Relaxed structures from a DFT study of CF4 adsorbed on bare Co(0001)

They can include metastable forms and reference structures, such as a clean host or a free molecule. Learned potentials proposed many of the starting structures, and made any amorphous part.

A slab (CCo64F4, net moment 115.3 μB), relaxed in r2SCAN+rVV10 with the first 32 atoms held:
69
Lattice="9.8533 0 0 -4.9267 8.5332 0 0 0 23" pbc="T T F"
Co 0 1.422 5
Co 2.463 1.422 5
Co 4.927 1.422 5
Co 7.39 1.422 5
Co -1.232 3.555 5
Co 1.232 3.555 5
Co 3.695 3.555 5
Co 6.158 3.555 5
Co -2.463 5.689 5
Co 0 5.689 5
Co 2.463 5.689 5
Co 4.927 5.689 5
Co -3.695 7.822 5
Co -1.232 7.822 5
Co 1.232 7.822 5
Co 3.695 7.822 5
Co 1.232 0.711 7.001
Co 3.695 0.711 7.001
Co 6.158 0.711 7.001
Co 8.622 0.711 7.001
Co 0 2.844 7.001
Co 2.463 2.844 7.001
Co 4.927 2.844 7.001
Co 7.39 2.844 7.001
Co -1.232 4.978 7.001
Co 1.232 4.978 7.001
Co 3.695 4.978 7.001
Co 6.158 4.978 7.001
Co -2.463 7.111 7.001
Co 0 7.111 7.001
Co 2.463 7.111 7.001
Co 4.927 7.111 7.001
Co -0.04 1.446 9.062
Co 2.423 1.446 9.062
Co 4.887 1.446 9.062
Co 7.349 1.446 9.062
Co -1.272 3.579 9.062
Co 1.191 3.579 9.062
Co 3.655 3.579 9.062
Co 6.118 3.579 9.062
Co -2.504 5.712 9.062
Co -0.04 5.712 9.062
Co 2.423 5.712 9.062
Co 4.886 5.712 9.062
Co -3.735 7.846 9.064
Co -1.272 7.845 9.062
Co 1.191 7.846 9.062
Co 3.655 7.845 9.062
Co 1.198 0.733 10.989
Co 3.663 0.732 10.988
Co 6.125 0.731 10.99
Co 8.586 0.732 10.987
Co -0.034 2.865 10.989
Co 2.43 2.865 10.989
Co 4.893 2.864 10.99
Co 7.356 2.864 10.99
Co -1.265 4.996 10.989
Co 1.198 4.997 10.99
Co 3.661 4.996 10.989
Co 6.124 4.995 10.988
Co -2.495 7.13 10.989
Co -0.033 7.131 10.989
Co 2.429 7.131 10.989
Co 4.891 7.13 10.989
F 1.197 0.573 14.228
F -2.652 7.229 14.231
F 5.037 7.234 14.227
C -3.733 7.856 14.671
F -3.736 7.857 15.993

A slab (CCo64F4, net moment 115.3 μB), relaxed in r2SCAN+rVV10 with the first 32 atoms held:
69
Lattice="9.8533 0 0 -4.9267 8.5332 0 0 0 23" pbc="T T F"
Co 0 1.422 5
Co 2.463 1.422 5
Co 4.927 1.422 5
Co 7.39 1.422 5
Co -1.232 3.555 5
Co 1.232 3.555 5
Co 3.695 3.555 5
Co 6.158 3.555 5
Co -2.463 5.689 5
Co 0 5.689 5
Co 2.463 5.689 5
Co 4.927 5.689 5
Co -3.695 7.822 5
Co -1.232 7.822 5
Co 1.232 7.822 5
Co 3.695 7.822 5
Co 1.232 0.711 7.001
Co 3.695 0.711 7.001
Co 6.158 0.711 7.001
Co 8.622 0.711 7.001
Co 0 2.844 7.001
Co 2.463 2.844 7.001
Co 4.927 2.844 7.001
Co 7.39 2.844 7.001
Co -1.232 4.978 7.001
Co 1.232 4.978 7.001
Co 3.695 4.978 7.001
Co 6.158 4.978 7.001
Co -2.463 7.111 7.001
Co 0 7.111 7.001
Co 2.463 7.111 7.001
Co 4.927 7.111 7.001
Co -0.041 1.446 9.062
Co 2.423 1.445 9.063
Co 4.886 1.446 9.062
Co 7.349 1.446 9.062
Co -1.272 3.579 9.062
Co 1.191 3.579 9.062
Co 3.654 3.579 9.061
Co 6.118 3.579 9.062
Co -2.504 5.712 9.062
Co -0.04 5.712 9.062
Co 2.423 5.712 9.063
Co 4.886 5.712 9.062
Co -3.735 7.846 9.063
Co -1.272 7.846 9.063
Co 1.191 7.845 9.062
Co 3.654 7.845 9.062
Co 1.195 0.732 10.989
Co 3.663 0.732 10.989
Co 6.125 0.731 10.989
Co 8.586 0.731 10.989
Co -0.035 2.865 10.989
Co 2.429 2.866 10.987
Co 4.893 2.865 10.989
Co 7.356 2.864 10.99
Co -1.265 4.996 10.989
Co 1.198 4.997 10.99
Co 3.661 4.997 10.99
Co 6.124 4.996 10.989
Co -2.498 7.128 10.989
Co -0.033 7.13 10.988
Co 2.429 7.13 10.99
Co 4.891 7.13 10.987
F 1.304 0.651 14.218
F 3.468 0.658 14.233
F -2.534 7.314 14.229
C 2.385 0.031 14.669
F 2.376 0.033 15.991

A slab (CCo64F4, net moment 115.3 μB), relaxed in r2SCAN+rVV10 with the first 32 atoms held:
69
Lattice="9.8533 0 0 -4.9267 8.5332 0 0 0 23" pbc="T T F"
Co 0 1.422 5
Co 2.463 1.422 5
Co 4.927 1.422 5
Co 7.39 1.422 5
Co -1.232 3.555 5
Co 1.232 3.555 5
Co 3.695 3.555 5
Co 6.158 3.555 5
Co -2.463 5.689 5
Co 0 5.689 5
Co 2.463 5.689 5
Co 4.927 5.689 5
Co -3.695 7.822 5
Co -1.232 7.822 5
Co 1.232 7.822 5
Co 3.695 7.822 5
Co 1.232 0.711 7.001
Co 3.695 0.711 7.001
Co 6.158 0.711 7.001
Co 8.622 0.711 7.001
Co 0 2.844 7.001
Co 2.463 2.844 7.001
Co 4.927 2.844 7.001
Co 7.39 2.844 7.001
Co -1.232 4.978 7.001
Co 1.232 4.978 7.001
Co 3.695 4.978 7.001
Co 6.158 4.978 7.001
Co -2.463 7.111 7.001
Co 0 7.111 7.001
Co 2.463 7.111 7.001
Co 4.927 7.111 7.001
Co -0.04 1.446 9.063
Co 2.422 1.445 9.062
Co 4.886 1.446 9.062
Co 7.349 1.446 9.06
Co -1.272 3.579 9.063
Co 1.19 3.579 9.062
Co 3.655 3.579 9.061
Co 6.117 3.579 9.062
Co -2.504 5.712 9.062
Co -0.041 5.713 9.062
Co 2.422 5.712 9.063
Co 4.886 5.712 9.063
Co -3.736 7.846 9.063
Co -1.272 7.846 9.062
Co 1.19 7.846 9.063
Co 3.654 7.845 9.061
Co 1.198 0.73 10.991
Co 3.662 0.731 10.989
Co 6.124 0.731 10.99
Co 8.585 0.729 10.984
Co -0.035 2.865 10.991
Co 2.432 2.866 10.985
Co 4.892 2.864 10.99
Co 7.354 2.864 10.988
Co -1.267 4.998 10.989
Co 1.198 4.998 10.989
Co 3.66 4.998 10.99
Co 6.124 4.997 10.99
Co -2.497 7.129 10.988
Co -0.034 7.131 10.99
Co 2.429 7.131 10.99
Co 4.891 7.129 10.989
F 1.148 0.805 14.124
F -0.065 2.6 14.157
C 0.652 1.763 14.896
F 1.643 2.422 15.471
F -0.121 1.224 15.822

A slab (CCo64F4, net moment 103.8 μB), relaxed in rev-vdW-DF2 with the first 32 atoms held:
69
Lattice="9.8918 0 0 -4.9459 8.5665 0 0 0 23.0897" pbc="T T F"
Co 0 1.428 5.019
Co 2.473 1.428 5.019
Co 4.946 1.428 5.019
Co 7.419 1.428 5.019
Co -1.237 3.569 5.019
Co 1.237 3.569 5.019
Co 3.709 3.569 5.019
Co 6.182 3.569 5.019
Co -2.473 5.711 5.019
Co 0 5.711 5.019
Co 2.473 5.711 5.019
Co 4.946 5.711 5.019
Co -3.709 7.853 5.019
Co -1.237 7.853 5.019
Co 1.237 7.853 5.019
Co 3.709 7.853 5.019
Co 1.237 0.714 7.028
Co 3.709 0.714 7.028
Co 6.182 0.714 7.028
Co 8.656 0.714 7.028
Co 0 2.855 7.028
Co 2.473 2.855 7.028
Co 4.946 2.855 7.028
Co 7.419 2.855 7.028
Co -1.237 4.997 7.028
Co 1.237 4.997 7.028
Co 3.709 4.997 7.028
Co 6.182 4.997 7.028
Co -2.473 7.139 7.028
Co 0 7.139 7.028
Co 2.473 7.139 7.028
Co 4.946 7.139 7.028
Co 0.011 1.421 9.069
Co 2.484 1.421 9.07
Co 4.957 1.421 9.07
Co 7.43 1.421 9.07
Co -1.225 3.563 9.07
Co 1.248 3.563 9.07
Co 3.72 3.563 9.07
Co 6.194 3.563 9.07
Co -2.462 5.704 9.069
Co 0.011 5.704 9.07
Co 2.484 5.704 9.07
Co 4.957 5.704 9.069
Co -3.698 7.846 9.069
Co -1.225 7.846 9.07
Co 1.248 7.846 9.07
Co 3.72 7.846 9.069
Co 1.245 0.709 11.013
Co 3.718 0.709 11.014
Co 6.191 0.709 11.015
Co 8.663 0.709 11.014
Co 0.008 2.85 11.015
Co 2.481 2.85 11.015
Co 4.954 2.85 11.015
Co 7.427 2.85 11.015
Co -1.228 4.992 11.015
Co 1.244 4.992 11.015
Co 3.717 4.992 11.015
Co 6.19 4.991 11.014
Co -2.464 7.133 11.013
Co 0.008 7.134 11.015
Co 2.481 7.134 11.015
Co 4.953 7.133 11.013
F 1.264 0.519 14.501
F -2.679 7.147 14.514
F 5.032 7.248 14.502
C -3.743 7.828 14.951
F -3.75 7.834 16.286

A slab (CCo64F4, net moment 105.9 μB), relaxed in vdW-DF2 with the first 32 atoms held:
69
Lattice="10.2031 0 0 -5.1016 8.8362 0 0 0 23.8165" pbc="T T F"
Co 0 1.472 5.178
Co 2.55 1.472 5.178
Co 5.102 1.472 5.178
Co 7.652 1.472 5.178
Co -1.276 3.681 5.178
Co 1.276 3.681 5.178
Co 3.826 3.681 5.178
Co 6.377 3.681 5.178
Co -2.55 5.891 5.178
Co 0 5.891 5.178
Co 2.55 5.891 5.178
Co 5.102 5.891 5.178
Co -3.826 8.1 5.178
Co -1.276 8.1 5.178
Co 1.276 8.1 5.178
Co 3.826 8.1 5.178
Co 1.276 0.736 7.25
Co 3.826 0.736 7.25
Co 6.377 0.736 7.25
Co 8.928 0.736 7.25
Co 0 2.945 7.25
Co 2.55 2.945 7.25
Co 5.102 2.945 7.25
Co 7.652 2.945 7.25
Co -1.276 5.155 7.25
Co 1.276 5.155 7.25
Co 3.826 5.155 7.25
Co 6.377 5.155 7.25
Co -2.55 7.363 7.25
Co 0 7.363 7.25
Co 2.55 7.363 7.25
Co 5.102 7.363 7.25
Co 0.013 1.465 9.359
Co 2.564 1.465 9.359
Co 5.115 1.465 9.36
Co 7.665 1.465 9.36
Co -1.262 3.674 9.36
Co 1.289 3.674 9.36
Co 3.84 3.674 9.36
Co 6.39 3.674 9.36
Co -2.538 5.883 9.359
Co 0.013 5.883 9.36
Co 2.564 5.883 9.36
Co 5.115 5.883 9.359
Co -3.813 8.092 9.358
Co -1.262 8.092 9.359
Co 1.288 8.092 9.36
Co 3.839 8.092 9.359
Co 1.286 0.732 11.358
Co 3.837 0.731 11.36
Co 6.387 0.73 11.362
Co 8.937 0.731 11.36
Co 0.01 2.94 11.361
Co 2.561 2.94 11.361
Co 5.112 2.939 11.362
Co 7.663 2.939 11.362
Co -1.265 5.148 11.361
Co 1.286 5.148 11.362
Co 3.836 5.148 11.361
Co 6.387 5.148 11.36
Co -2.54 7.357 11.358
Co 0.011 7.357 11.361
Co 2.561 7.357 11.361
Co 5.111 7.357 11.358
F 1.232 0.566 14.868
F -2.765 7.492 14.887
F 5.231 7.491 14.87
C -3.872 8.131 15.326
F -3.883 8.138 16.675

The free adsorbate (CF4), relaxed in rev-vdW-DF2:
5
CF4
C 0 0 0
F 0.032 0.929 0.959
F -0.323 -1.18 0.534
F -0.911 0.338 -0.916
F 1.201 -0.086 -0.576

The free adsorbate (CF4), relaxed in vdW-DF2:
5
CF4
C 0 0 0
F 0.033 0.939 0.97
F -0.328 -1.193 0.54
F -0.92 0.341 -0.927
F 1.215 -0.086 -0.584
